Relaxed surfaces of HgNa2O2 (I4/mmm)

Miller indices refer to the conventional cell with roughly a = 3.4 Å, c = 13.3 Å. A slab's termination, or an adsorbate's site, needn't be the most stable one. Unless it was free, the lattice is the bulk crystal's, which may come from another functional.

A (110) slab (6 Hg, 12 Na and 12 O atoms), relaxed in r2SCAN:
30
Lattice="4.7907 0 0 -2.3954 6.6479 0 0 0 26.7968" pbc="T T F"
Hg 0 0 7.348
O 0 1.973 7.398
Na 2.395 2.398 7.448
Na 0 4.25 7.448
O 2.395 4.675 7.398
Hg 2.395 0 9.798
O 2.395 1.98 9.803
Na 0 2.339 9.811
Na 2.395 4.309 9.811
O 0 4.668 9.803
Hg 0 0 12.203
O 0 1.977 12.202
Na 2.395 2.356 12.199
Na 0 4.292 12.199
O 2.395 4.671 12.202
Hg 2.395 0 14.594
O 2.395 1.977 14.595
Na 0 2.356 14.598
Na 2.395 4.292 14.598
O 0 4.671 14.595
Hg 0 0 16.999
O 0 1.98 16.993
Na 2.395 2.339 16.986
Na 0 4.309 16.986
O 2.395 4.668 16.993
Na 0 2.398 19.348
Na 2.395 4.25 19.348
Hg 2.395 0 19.449
O 2.395 1.973 19.399
O 0 4.675 19.399

A (001) slab (2 Hg, 4 Na and 4 O atoms), relaxed in r2SCAN:
10
Lattice="3.3875 0 0 0 3.3875 0 0 0 26.1779" pbc="T T F"
Na 0 0 7.456
O 1.694 1.694 7.778
Hg 1.694 1.694 9.761
O 1.694 1.694 11.74
Na 0 0 12.12
Na 1.694 1.694 14.058
O 0 0 14.438
Hg 0 0 16.417
O 0 0 18.4
Na 1.694 1.694 18.722

A (211) slab (7 Hg, 14 Na and 14 O atoms), relaxed in r2SCAN:
35
Lattice="7.0663 0 0 -2.436 7.1724 0 0 0 24.8233" pbc="T T F"
Na 1.623 3.254 7.43
O 3.649 3.993 7.789
Hg 5.537 4.482 7.86
O 0.363 5.03 8.066
Na 2.466 5.764 8.553
Na -0.045 7.163 8.974
Hg 6.384 1.377 9.295
O 1.208 1.978 9.308
O 4.527 0.733 9.353
Na 3.357 2.764 9.845
Na 0.635 4.226 10.369
O 2.787 4.955 10.793
Hg 4.653 5.6 10.921
O -0.543 6.243 11.07
Na 1.642 6.968 11.486
Na 1.432 1.288 11.88
O 3.564 2.043 12.316
Hg 5.442 2.648 12.412
O 0.254 3.254 12.507
Na 2.386 4.009 12.943
Na -0.26 5.501 13.337
O 1.926 6.226 13.753
Hg 3.796 6.869 13.903
O 1.031 0.341 14.03
Na 3.183 1.071 14.455
Na 0.462 2.533 14.978
O 2.611 3.319 15.516
Hg 4.501 3.92 15.529
O -0.709 4.563 15.47
Na 1.427 5.306 15.85
Na -1.083 6.705 16.27
O 3.456 0.267 16.757
Hg 5.347 0.814 16.963
O 0.169 1.304 17.034
Na 2.195 2.043 17.393
